Relaxed structures from a DFT study of interstitial Cu at the coherent twin boundary on (111) in Ge (Fd-3m)

They can include metastable forms, forms that only their symmetry keeps from distorting, and reference structures, such as a clean host or a free molecule. Many lattices were held, and may come from another functional. Learned potentials proposed many of the starting structures, and made any amorphous part.

A periodic cell with the fault and a point defect at one site (1 Cu and 240 Ge atoms, charge +1), relaxed in r2SCAN:
241
Lattice="12.0491 -6.9566 0 0 13.9131 0 0 0 32.8123" pbc="T T T"
Ge 6.024 -3.477 2.439
Ge 10.039 -3.476 2.439
Ge 0 0.002 2.439
Ge 4.018 0.002 2.439
Ge 8.033 0.002 2.437
Ge 2.009 3.481 2.439
Ge 6.024 3.479 2.44
Ge 10.04 3.478 2.439
Ge 0 6.958 2.44
Ge 4.017 6.957 2.437
Ge 8.031 6.958 2.439
Ge 2.008 10.434 2.439
Ge 8.033 -4.636 3.256
Ge 2.01 -1.159 3.251
Ge 6.027 -1.157 3.254
Ge 10.041 -1.157 3.254
Ge 0 2.322 3.251
Ge 4.016 2.32 3.256
Ge 8.033 2.32 3.255
Ge 2.01 5.8 3.254
Ge 6.024 5.799 3.255
Ge 10.04 5.798 3.251
Ge 0 9.277 3.256
Ge 4.018 9.276 3.254
Ge 8.029 -4.636 5.712
Ge 12.048 -4.636 5.706
Ge 2.009 -1.161 5.706
Ge 6.03 -1.157 5.709
Ge 10.037 -1.156 5.709
Ge 4.018 2.321 5.713
Ge 8.032 2.316 5.711
Ge 2.012 5.801 5.709
Ge 6.021 5.799 5.711
Ge 10.039 5.797 5.706
Ge -0.001 9.272 5.712
Ge 4.017 9.27 5.709
Ge 10.043 -5.798 6.52
Ge 4.022 -2.32 6.517
Ge 8.035 -2.318 6.536
Ge 2.005 1.158 6.519
Ge 6.025 1.16 6.536
Ge 10.041 1.161 6.536
Ge 0.001 4.643 6.518
Ge 4.017 4.639 6.536
Ge 8.032 4.638 6.523
Ge 2.009 8.118 6.536
Ge 6.025 8.116 6.536
Ge 0 11.598 6.52
Ge 10.024 -5.781 9.002
Ge 4.078 -2.349 8.993
Ge 8.038 -2.319 9.013
Ge 2.029 1.17 9
Ge 6.026 1.162 9.014
Ge 10.04 1.161 9.014
Ge 4.019 4.637 9.014
Ge 7.997 4.616 9
Ge 0.006 4.702 8.994
Ge 2.01 8.12 9.013
Ge 6.026 8.114 9.014
Ge 0.006 11.571 9.001
Ge 12.046 -4.572 9.821
Ge 10.007 5.778 9.831
Ge 2.068 12.716 9.818
Ge 8.019 -4.631 9.855
Ge 6.042 -1.15 9.852
Ge 10.032 -1.152 9.852
Ge 4.028 2.326 9.856
Ge 8.034 2.31 9.851
Ge 2.024 5.807 9.852
Ge 6.018 5.802 9.851
Ge -0.001 9.26 9.856
Ge 4.018 9.262 9.852
Cu 0.061 0.024 10.689
Ge 12.046 -4.616 12.319
Ge 6.026 -1.16 12.307
Ge 10.04 -1.158 12.307
Ge 4.024 2.324 12.307
Ge 8.03 2.318 12.306
Ge 12.047 2.308 12.307
Ge 2.008 5.799 12.307
Ge 6.022 5.796 12.306
Ge 10.023 5.788 12.322
Ge 4.018 9.274 12.306
Ge 8.022 9.279 12.306
Ge 2.027 12.741 12.318
Ge 6.018 -3.475 13.131
Ge 10.021 -3.475 13.129
Ge 4.026 0.011 13.129
Ge 8.032 0 13.129
Ge 12.048 -0.008 13.131
Ge 2.022 3.481 13.129
Ge 6.029 3.481 13.131
Ge 10.044 3.462 13.13
Ge 4.015 6.956 13.129
Ge 8.019 6.967 13.13
Ge 2.001 10.416 13.129
Ge 12.045 6.955 13.2
Ge 6.024 -3.479 15.588
Ge 10.04 -3.474 15.588
Ge 4.02 -0.004 15.587
Ge 8.032 0 15.587
Ge 2.007 3.482 15.587
Ge 6.023 3.477 15.588
Ge 10.036 3.475 15.588
Ge -0.001 6.956 15.588
Ge 4.016 6.956 15.587
Ge 8.028 6.953 15.588
Ge 2.012 10.432 15.588
Ge 0.001 0 15.659
Ge 8.03 -2.318 16.406
Ge 12.047 -2.318 16.407
Ge 2.024 1.168 16.415
Ge 6.025 1.159 16.406
Ge 10.039 1.156 16.407
Ge 4.016 4.638 16.406
Ge 8.029 4.636 16.407
Ge 12.048 4.618 16.414
Ge 2.007 8.112 16.406
Ge 6.021 8.116 16.407
Ge 10.024 8.123 16.414
Ge 4.017 11.592 16.407
Ge 8.032 -2.32 18.864
Ge 12.048 -2.319 18.865
Ge 2.009 1.159 18.873
Ge 6.024 1.158 18.864
Ge 10.04 1.158 18.864
Ge 4.015 4.637 18.864
Ge 8.031 4.636 18.865
Ge 2.007 8.115 18.864
Ge 6.023 8.115 18.865
Ge 10.038 8.116 18.872
Ge -0.001 11.591 18.872
Ge 4.016 11.592 18.865
Ge 12.047 -4.638 19.682
Ge 6.023 -1.161 19.68
Ge 10.039 -1.161 19.68
Ge 4.018 2.319 19.683
Ge 8.031 2.317 19.68
Ge 12.047 2.314 19.683
Ge 2.007 5.795 19.68
Ge 6.022 5.796 19.68
Ge 10.038 5.795 19.682
Ge 4.014 9.273 19.68
Ge 8.028 9.275 19.683
Ge 2.008 12.751 19.682
Ge 2.008 -1.161 22.137
Ge 6.024 -1.161 22.135
Ge 10.041 -1.161 22.135
Ge 0 2.318 22.136
Ge 4.017 2.318 22.137
Ge 8.032 2.317 22.135
Ge 2.008 5.796 22.135
Ge 6.024 5.796 22.135
Ge 10.04 5.796 22.137
Ge 0 9.273 22.137
Ge 4.016 9.274 22.135
Ge 8.032 9.274 22.137
Ge 10.04 -3.48 22.955
Ge 4.016 -0.002 22.955
Ge 8.032 -0.002 22.954
Ge 2.007 3.477 22.955
Ge 6.024 3.477 22.955
Ge 10.04 3.476 22.955
Ge -0.001 6.954 22.955
Ge 4.015 6.955 22.954
Ge 8.031 6.955 22.955
Ge 2.007 10.433 22.955
Ge 6.023 10.434 22.955
Ge -0.001 13.911 22.954
Ge 10.04 -3.48 25.433
Ge 4.016 -0.002 25.433
Ge 8.032 -0.002 25.432
Ge 2.008 3.477 25.433
Ge 6.024 3.477 25.432
Ge 10.04 3.476 25.433
Ge 0 6.954 25.432
Ge 4.016 6.955 25.432
Ge 8.032 6.955 25.433
Ge 2.008 10.433 25.433
Ge 6.024 10.433 25.432
Ge 0 13.911 25.432
Ge 8.033 -4.639 26.251
Ge 2.009 -1.161 26.251
Ge 6.025 -1.161 26.251
Ge 10.042 -1.16 26.251
Ge 0 2.318 26.251
Ge 4.017 2.318 26.251
Ge 8.033 2.318 26.251
Ge 2.009 5.796 26.251
Ge 6.025 5.796 26.251
Ge 10.041 5.796 26.251
Ge 0 9.274 26.251
Ge 4.017 9.274 26.251
Ge 8.032 -4.639 28.706
Ge 2.007 -1.16 28.706
Ge 6.024 -1.16 28.706
Ge 10.04 -1.16 28.706
Ge -0.001 2.318 28.706
Ge 4.016 2.318 28.706
Ge 8.032 2.318 28.706
Ge 2.007 5.796 28.706
Ge 6.024 5.796 28.706
Ge 10.04 5.796 28.706
Ge -0.001 9.275 28.705
Ge 4.016 9.275 28.706
Ge 10.041 -5.797 29.521
Ge 4.016 -2.319 29.521
Ge 8.033 -2.319 29.52
Ge 2.008 1.159 29.521
Ge 6.025 1.159 29.521
Ge 10.041 1.159 29.52
Ge 0 4.637 29.521
Ge 4.016 4.637 29.52
Ge 8.033 4.637 29.521
Ge 2.008 8.116 29.52
Ge 6.025 8.116 29.521
Ge 0 11.594 29.521
Ge 10.04 -5.796 31.978
Ge 4.016 -2.318 31.978
Ge 8.032 -2.318 31.978
Ge 2.008 1.16 31.978
Ge 6.024 1.16 31.978
Ge 10.041 1.16 31.977
Ge -0.001 4.639 31.979
Ge 4.016 4.638 31.977
Ge 8.032 4.638 31.979
Ge 2.008 8.116 31.978
Ge 6.024 8.117 31.978
Ge -0.001 11.595 31.978
Ge 6.025 -3.477 32.794
Ge 10.041 -3.477 32.794
Ge 0 0.001 32.793
Ge 4.017 0.001 32.794
Ge 8.033 0.001 32.793
Ge 2.009 3.479 32.794
Ge 6.024 3.479 32.794
Ge 10.041 3.479 32.794
Ge 0 6.958 32.794
Ge 4.017 6.957 32.792
Ge 8.033 6.958 32.794
Ge 2.008 10.435 32.794

A periodic cell with the fault and a point defect at one site (1 Cu and 240 Ge atoms, charge +1), relaxed in r2SCAN:
241
Lattice="12.0491 -6.9566 0 0 13.9131 0 0 0 32.8123" pbc="T T T"
Ge 6.023 -3.478 2.434
Ge 10.042 -3.477 2.439
Ge 0.001 0 2.437
Ge 4.019 -0.001 2.439
Ge 8.034 0 2.432
Ge 2.009 3.479 2.439
Ge 6.028 3.479 2.434
Ge 10.041 3.478 2.439
Ge 0.001 6.954 2.434
Ge 4.017 6.956 2.431
Ge 8.032 6.956 2.439
Ge 2.01 10.434 2.438
Ge 8.031 -4.636 3.246
Ge 4.021 2.32 3.246
Ge 0.001 9.273 3.246
Ge 2.009 -1.159 3.253
Ge 6.029 -1.159 3.251
Ge 10.041 -1.157 3.251
Ge 0.001 2.318 3.254
Ge 8.034 2.316 3.251
Ge 2.012 5.799 3.251
Ge 6.023 5.798 3.251
Ge 10.043 5.798 3.254
Ge 4.018 9.273 3.251
Ge 8.021 -4.631 5.699
Ge 2.009 -1.159 5.711
Ge 6.031 -1.156 5.706
Ge 10.035 -1.156 5.706
Ge 0 2.319 5.712
Ge 4.029 2.325 5.699
Ge 8.033 2.311 5.706
Ge 2.016 5.801 5.706
Ge 6.018 5.8 5.706
Ge 10.041 5.798 5.711
Ge 0.001 9.263 5.7
Ge 4.017 9.267 5.706
Ge 10.029 -5.789 6.516
Ge 4.023 -2.322 6.507
Ge 8.034 -2.319 6.536
Ge 2.022 1.167 6.515
Ge 6.026 1.16 6.536
Ge 10.043 1.161 6.536
Ge 0.002 4.645 6.508
Ge 4.018 4.637 6.536
Ge 8.029 4.635 6.507
Ge 2.008 8.117 6.536
Ge 6.026 8.116 6.536
Ge 0.001 11.582 6.516
Ge 9.957 -5.746 8.994
Ge 4.067 -2.346 8.977
Ge 8.035 -2.31 9.015
Ge 2.093 1.207 8.993
Ge 6.033 1.156 9.016
Ge 10.034 1.155 9.015
Ge 4.018 4.647 9.016
Ge 7.989 4.612 8.978
Ge 0.003 4.694 8.978
Ge 2.015 8.114 9.015
Ge 6.017 8.111 9.015
Ge 0.004 11.5 8.994
Cu 0.004 0.004 9.393
Ge 12.047 -4.544 9.871
Ge 6.031 -1.155 9.853
Ge 10.036 -1.158 9.853
Ge 4.067 2.348 9.89
Ge 8.034 2.313 9.853
Ge 12.047 2.261 9.889
Ge 2.016 5.801 9.853
Ge 6.021 5.8 9.854
Ge 9.963 5.754 9.87
Ge 4.015 9.269 9.853
Ge 7.979 9.305 9.889
Ge 2.091 12.704 9.871
Ge 8.033 -4.637 12.338
Ge 2.021 -1.165 12.328
Ge 6.028 -1.162 12.31
Ge 10.044 -1.155 12.309
Ge 0.001 2.333 12.328
Ge 4.017 2.319 12.339
Ge 8.031 2.319 12.31
Ge 2.008 5.801 12.309
Ge 6.023 5.795 12.31
Ge 10.032 5.792 12.328
Ge 0.001 9.276 12.338
Ge 4.021 9.275 12.31
Ge 6.021 -3.476 13.14
Ge 10.039 -3.468 13.142
Ge 0.001 0.001 13.117
Ge 4.026 -0.003 13.142
Ge 8.033 0 13.129
Ge 2.011 3.488 13.142
Ge 6.029 3.48 13.14
Ge 10.034 3.473 13.141
Ge 0.001 6.953 13.139
Ge 4.017 6.956 13.129
Ge 8.024 6.953 13.142
Ge 2.016 10.429 13.142
Ge 6.024 -3.477 15.597
Ge 10.04 -3.475 15.598
Ge 0.001 0.001 15.583
Ge 4.019 -0.001 15.598
Ge 8.034 0.001 15.589
Ge 2.008 3.481 15.598
Ge 6.026 3.479 15.597
Ge 10.039 3.478 15.598
Ge 0 6.955 15.596
Ge 4.017 6.956 15.589
Ge 8.031 6.956 15.598
Ge 2.011 10.433 15.598
Ge 10.041 -5.797 16.404
Ge 4.017 -2.319 16.414
Ge 8.031 -2.316 16.411
Ge 2.008 1.159 16.405
Ge 6.027 1.16 16.41
Ge 10.04 1.158 16.41
Ge -0.001 4.639 16.414
Ge 4.017 4.639 16.41
Ge 8.031 4.637 16.414
Ge 2.009 8.113 16.41
Ge 6.022 8.116 16.41
Ge 0 11.595 16.404
Ge 10.042 -5.798 18.863
Ge 4.016 -2.319 18.87
Ge 8.033 -2.318 18.868
Ge 2.006 1.159 18.864
Ge 6.025 1.159 18.868
Ge 10.04 1.16 18.867
Ge -0.001 4.638 18.87
Ge 4.016 4.638 18.867
Ge 8.032 4.638 18.87
Ge 2.008 8.116 18.867
Ge 6.024 8.116 18.867
Ge -0.001 11.596 18.863
Ge 8.032 -4.638 19.679
Ge 12.048 -4.638 19.68
Ge 2.007 -1.16 19.68
Ge 6.024 -1.16 19.683
Ge 10.04 -1.159 19.683
Ge 4.014 2.318 19.679
Ge 8.031 2.318 19.683
Ge 2.007 5.797 19.683
Ge 6.022 5.797 19.683
Ge 10.04 5.797 19.68
Ge -0.001 9.276 19.679
Ge 4.016 9.275 19.683
Ge 8.034 -4.638 22.134
Ge 2.007 -1.159 22.135
Ge 6.025 -1.159 22.137
Ge 10.041 -1.159 22.137
Ge -0.001 2.318 22.135
Ge 4.015 2.318 22.134
Ge 8.032 2.319 22.137
Ge 2.008 5.798 22.136
Ge 6.024 5.797 22.137
Ge 10.041 5.797 22.135
Ge 0 9.277 22.134
Ge 4.017 9.275 22.137
Ge 12.047 -6.957 22.954
Ge 6.024 -3.479 22.954
Ge 10.04 -3.479 22.954
Ge 4.015 -0.001 22.954
Ge 8.032 0 22.956
Ge 2.006 3.478 22.954
Ge 6.022 3.477 22.954
Ge 10.039 3.478 22.954
Ge -0.001 6.958 22.953
Ge 4.015 6.956 22.956
Ge 8.032 6.956 22.954
Ge 2.007 10.435 22.954
Ge 6.024 -3.479 25.432
Ge 10.04 -3.479 25.432
Ge 4.015 -0.001 25.431
Ge 8.032 -0.001 25.433
Ge 2.007 3.477 25.431
Ge 6.023 3.477 25.431
Ge 10.04 3.478 25.431
Ge -0.001 6.957 25.431
Ge 4.016 6.956 25.433
Ge 8.032 6.956 25.432
Ge 2.007 10.434 25.431
Ge -0.001 13.912 25.431
Ge 2.007 -1.159 26.25
Ge 0 2.318 26.25
Ge 2.008 5.797 26.25
Ge 0 9.276 26.25
Ge 8.033 -4.638 26.251
Ge 6.024 -1.16 26.251
Ge 10.041 -1.159 26.25
Ge 4.016 2.318 26.25
Ge 8.032 2.319 26.251
Ge 6.025 5.796 26.251
Ge 10.041 5.797 26.25
Ge 4.017 9.275 26.25
Ge 8.033 -4.639 28.705
Ge 2.008 -1.16 28.704
Ge 6.025 -1.161 28.705
Ge 10.041 -1.16 28.705
Ge 0 2.318 28.704
Ge 4.016 2.318 28.704
Ge 8.032 2.318 28.705
Ge 2.008 5.797 28.704
Ge 6.024 5.796 28.705
Ge 10.041 5.797 28.705
Ge 0 9.275 28.704
Ge 4.017 9.275 28.705
Ge 10.042 -5.798 29.52
Ge 4.016 -2.319 29.519
Ge 8.034 -2.32 29.519
Ge 2.008 1.159 29.519
Ge 6.024 1.159 29.519
Ge 10.041 1.16 29.519
Ge 0 4.637 29.518
Ge 4.016 4.637 29.519
Ge 8.034 4.638 29.519
Ge 2.008 8.116 29.518
Ge 6.026 8.115 29.519
Ge 0 11.594 29.519
Ge 10.041 -5.798 31.977
Ge 4.017 -2.32 31.975
Ge 8.034 -2.32 31.976
Ge 2.009 1.158 31.977
Ge 6.024 1.158 31.976
Ge 10.041 1.16 31.976
Ge 0 4.637 31.975
Ge 4.016 4.636 31.976
Ge 8.033 4.637 31.976
Ge 2.008 8.116 31.975
Ge 6.026 8.115 31.976
Ge 0 11.593 31.977
Ge 6.025 -3.479 32.79
Ge 10.043 -3.479 32.793
Ge 0.001 0 32.792
Ge 4.017 -0.001 32.793
Ge 8.034 0 32.788
Ge 2.008 3.478 32.793
Ge 6.026 3.478 32.789
Ge 10.042 3.479 32.793
Ge 0.001 6.955 32.789
Ge 4.017 6.956 32.788
Ge 8.034 6.956 32.793
Ge 2.009 10.435 32.792

A periodic cell with the fault and a point defect at one site (1 Cu and 240 Ge atoms, charge +1), relaxed in r2SCAN:
241
Lattice="12.0491 -6.9566 0 0 13.9131 0 0 0 32.8123" pbc="T T T"
Ge 6.024 -3.479 2.437
Ge 10.041 -3.479 2.443
Ge 0 0 2.44
Ge 4.016 0 2.441
Ge 8.032 0 2.438
Ge 2.008 3.478 2.441
Ge 6.024 3.477 2.442
Ge 10.041 3.478 2.438
Ge 0 6.956 2.438
Ge 4.016 6.956 2.438
Ge 8.033 6.956 2.438
Ge 2.008 10.435 2.443
Ge 8.032 -4.638 3.253
Ge 2.009 -1.158 3.258
Ge 6.025 -1.16 3.254
Ge 10.041 -1.158 3.253
Ge 0.002 2.318 3.258
Ge 4.015 2.318 3.258
Ge 8.034 2.318 3.253
Ge 2.009 5.798 3.254
Ge 6.025 5.798 3.253
Ge 10.041 5.797 3.254
Ge -0.001 9.274 3.253
Ge 4.018 9.275 3.253
Ge 2.007 -1.159 5.714
Ge 6.026 -1.161 5.708
Ge 10.04 -1.157 5.707
Ge 0 2.318 5.714
Ge 4.015 2.318 5.714
Ge 8.035 2.318 5.707
Ge 12.047 2.316 5.708
Ge 2.008 5.799 5.709
Ge 6.025 5.799 5.707
Ge 10.038 5.796 5.708
Ge 4.018 9.273 5.708
Ge 8.029 9.275 5.707
Ge 4.018 -2.321 6.524
Ge 8.036 -2.32 6.526
Ge 2.008 1.16 6.542
Ge 6.028 1.159 6.524
Ge 10.041 1.16 6.535
Ge -0.001 4.641 6.524
Ge 4.018 4.641 6.524
Ge 8.03 4.636 6.526
Ge 12.048 4.635 6.524
Ge 2.009 8.12 6.526
Ge 6.025 8.116 6.535
Ge 10.038 8.116 6.524
Ge 8.039 -2.321 9.004
Ge 12.044 -2.31 9
Ge 2.008 1.16 9.03
Ge 6.035 1.162 9
Ge 10.041 1.16 9.015
Ge 4.023 4.646 9.001
Ge 8.028 4.635 9.003
Ge 12.046 4.629 9.001
Ge 2.009 8.123 9.004
Ge 6.025 8.117 9.015
Ge 10.031 8.118 9
Ge 4.02 11.586 9.001
Ge 8.03 -4.635 9.837
Ge 12.034 -4.629 9.82
Ge 6.027 -1.16 9.808
Ge 10.038 -1.159 9.837
Ge 4.029 2.327 9.819
Ge 8.034 2.321 9.837
Ge 2.008 5.8 9.808
Ge 6.027 5.798 9.837
Ge 10.038 5.796 9.808
Ge 0.001 9.273 9.837
Ge 4.015 9.273 9.837
Ge 2.007 12.738 9.82
Ge 11.961 -4.584 12.277
Ge 6.074 -1.185 12.255
Ge 10.043 -1.15 12.294
Ge 8.04 2.316 12.293
Ge 12.042 2.315 12.293
Ge 4.103 2.368 12.276
Ge 6.026 5.806 12.293
Ge 9.997 5.772 12.255
Ge 2.011 5.853 12.255
Ge 4.024 9.274 12.293
Ge 8.025 9.272 12.293
Ge 2.011 12.655 12.277
Cu 2.009 1.163 12.653
Ge 4.097 -0.047 13.144
Ge 8.039 0.005 13.127
Ge 12.044 0.002 13.127
Ge 10.042 3.473 13.126
Ge 2.005 3.572 13.144
Ge 11.971 6.914 13.145
Ge 4.023 6.961 13.127
Ge 8.028 6.961 13.127
Ge 6.023 10.43 13.127
Ge 9.986 -3.447 13.169
Ge 6.075 3.509 13.167
Ge 2.007 10.375 13.168
Ge 6.028 -3.478 15.586
Ge 10.039 -3.476 15.619
Ge 4.028 -0.005 15.603
Ge 8.035 -0.001 15.586
Ge 2.008 3.492 15.604
Ge 6.027 3.48 15.618
Ge 10.039 3.479 15.586
Ge 0.002 6.96 15.586
Ge 4.016 6.96 15.586
Ge 8.032 6.955 15.586
Ge 12.039 6.952 15.604
Ge 2.009 10.433 15.618
Ge 4.023 -2.324 16.419
Ge 8.026 -2.315 16.417
Ge 12.047 -2.309 16.419
Ge 2.008 1.16 16.394
Ge 6.033 1.157 16.419
Ge 10.041 1.16 16.405
Ge 4.018 4.647 16.419
Ge 8.038 4.641 16.416
Ge 12.042 4.633 16.419
Ge 2.008 8.11 16.417
Ge 6.025 8.117 16.405
Ge 10.032 8.113 16.419
Ge 10.039 -5.797 18.875
Ge 4.018 -2.32 18.875
Ge 8.03 -2.317 18.874
Ge 2.009 1.16 18.86
Ge 6.028 1.159 18.875
Ge 10.042 1.16 18.864
Ge 0 4.641 18.875
Ge 4.018 4.641 18.875
Ge 8.036 4.64 18.873
Ge 12.048 4.636 18.875
Ge 2.009 8.113 18.874
Ge 6.025 8.116 18.864
Ge 8.03 -4.637 19.686
Ge 2.008 -1.159 19.681
Ge 6.024 -1.159 19.691
Ge 10.039 -1.157 19.686
Ge 0 2.319 19.682
Ge 4.016 2.319 19.682
Ge 8.035 2.32 19.685
Ge 2.008 5.796 19.691
Ge 6.026 5.799 19.685
Ge 10.041 5.797 19.691
Ge -0.001 9.273 19.686
Ge 4.017 9.273 19.686
Ge 8.032 -4.637 22.14
Ge 2.009 -1.157 22.137
Ge 6.025 -1.159 22.143
Ge 10.042 -1.158 22.14
Ge 0.002 2.319 22.137
Ge 4.017 2.319 22.138
Ge 8.036 2.32 22.14
Ge 2.009 5.797 22.144
Ge 6.027 5.799 22.14
Ge 10.043 5.798 22.143
Ge 0.001 9.275 22.14
Ge 4.018 9.275 22.14
Ge 6.024 -3.478 22.96
Ge 10.041 -3.478 22.956
Ge 0.001 0.001 22.959
Ge 4.016 0.001 22.959
Ge 8.033 0.001 22.96
Ge 2.008 3.477 22.959
Ge 6.025 3.478 22.955
Ge 10.042 3.478 22.96
Ge 0 6.956 22.96
Ge 4.017 6.956 22.96
Ge 8.033 6.957 22.96
Ge 2.008 10.435 22.956
Ge 6.025 -3.479 25.437
Ge 10.041 -3.479 25.434
Ge 0.001 0 25.436
Ge 4.016 0 25.437
Ge 8.033 0 25.437
Ge 2.008 3.478 25.437
Ge 6.024 3.478 25.434
Ge 10.041 3.478 25.437
Ge 0 6.957 25.437
Ge 4.017 6.956 25.437
Ge 8.033 6.957 25.437
Ge 2.008 10.435 25.434
Ge 8.034 -4.637 26.254
Ge 2.009 -1.159 26.254
Ge 6.025 -1.159 26.255
Ge 10.042 -1.159 26.254
Ge 0.001 2.319 26.254
Ge 4.018 2.32 26.254
Ge 8.033 2.32 26.254
Ge 2.009 5.798 26.255
Ge 6.026 5.797 26.254
Ge 10.042 5.798 26.254
Ge 0.001 9.276 26.254
Ge 4.017 9.276 26.254
Ge 8.033 -4.638 28.709
Ge 2.008 -1.16 28.709
Ge 6.024 -1.16 28.709
Ge 10.041 -1.16 28.708
Ge -0.001 2.318 28.709
Ge 4.016 2.318 28.709
Ge 8.032 2.319 28.708
Ge 2.008 5.797 28.709
Ge 6.024 5.796 28.708
Ge 10.041 5.797 28.709
Ge 0 9.275 28.709
Ge 4.015 9.275 28.708
Ge 10.041 -5.797 29.523
Ge 4.016 -2.319 29.523
Ge 8.033 -2.319 29.523
Ge 2.008 1.159 29.523
Ge 6.024 1.16 29.523
Ge 10.041 1.159 29.522
Ge 0 4.637 29.523
Ge 4.017 4.637 29.523
Ge 8.033 4.638 29.523
Ge 2.008 8.116 29.523
Ge 6.025 8.116 29.522
Ge 0 11.594 29.523
Ge 10.041 -5.797 31.98
Ge 4.015 -2.319 31.98
Ge 8.033 -2.32 31.98
Ge 2.007 1.159 31.98
Ge 6.024 1.159 31.98
Ge 10.04 1.159 31.979
Ge -0.001 4.637 31.98
Ge 4.016 4.637 31.98
Ge 8.031 4.637 31.98
Ge 2.008 8.116 31.98
Ge 6.024 8.115 31.978
Ge 0 11.594 31.98
Ge 6.025 -3.479 32.793
Ge 10.041 -3.479 32.797
Ge 0 0 32.795
Ge 4.016 0 32.796
Ge 8.033 0 32.794
Ge 2.008 3.478 32.796
Ge 6.024 3.478 32.796
Ge 10.041 3.478 32.794
Ge 0 6.956 32.793
Ge 4.016 6.956 32.794
Ge 8.033 6.956 32.794
Ge 2.008 10.435 32.797
